Relaxed structures: P3121 GeO2(10-11) on P3221 SiO2(01-11)

1 cell of GeO2(10-11) on 1 of SiO2(01-11), with [1-210] along [2-1-10]; the film is strained by −1.1% and −3.4% in the plane and +1.5% along its normal. The learned potential PET-MAD placed the film on the substrate, for up to three pairs of terminations. DFT then relaxed up to 6 Å on each side of the interface, with the rest of the substrate held and the rest of the film rigid, and the same atoms of each slab alone.

The strained slab of P3121 GeO2(10-11) alone (18 Ge and 36 O atoms), relaxed in r2SCAN+rVV10:
54
Lattice="4.874 0 0 2.437 6.8404 0 0 0 33.6" pbc="T T F"
O 1.73 4.199 6.992
O 1.334 1.542 7.513
O 3.974 5.578 7.898
Ge 5.664 5.243 8.092
O 6.391 6.82 8.241
Ge 1.937 2.973 8.284
Ge 0.791 0.206 8.477
O 3.329 2.664 9.304
O 5.78 3.98 9.34
O 1.193 0.653 10.123
Ge 3.292 2.984 11.05
O 6.456 5.891 11.016
Ge 0.172 0.359 11.52
O 4.085 4.481 11.499
O 1.704 3.077 11.765
O 4.013 1.685 11.933
Ge 5.761 4.611 11.972
O 1.157 0.058 12.91
O 6.029 5.134 13.629
O 3.979 3.481 14.432
Ge 0.874 0.491 14.583
O 1.65 2.018 14.936
Ge 5.011 4.772 14.997
O 4.087 0.685 15.061
Ge 3.312 2.211 15.411
O 3.968 6.055 15.56
O 6.031 4.414 16.366
O 3.592 2.65 17.084
O 1.542 0.997 17.887
Ge 5.748 4.848 18.039
O 6.524 6.374 18.392
Ge 2.574 2.287 18.453
O 4.087 5.041 18.516
Ge 3.312 6.567 18.867
O 1.531 3.571 19.016
O 3.594 1.93 19.822
O 1.155 0.165 20.54
O 6.416 5.353 21.343
Ge 3.346 2.417 21.465
O 4.192 3.895 21.735
Ge 2.654 6.54 21.924
O 1.723 2.571 22.052
Ge 5.787 4.111 22.418
O 4.046 1.108 22.56
O 3.77 6.146 23.167
O 6.21 4.767 23.958
Ge 3.779 1.495 24.504
O 4.348 3.089 24.45
O 2.105 1.312 24.777
Ge 3.751 6.583 24.885
O 4.577 0.226 25.349
Ge 5.482 4.104 25.492
O 4.375 5.419 25.95
O 1.607 3.448 26.621
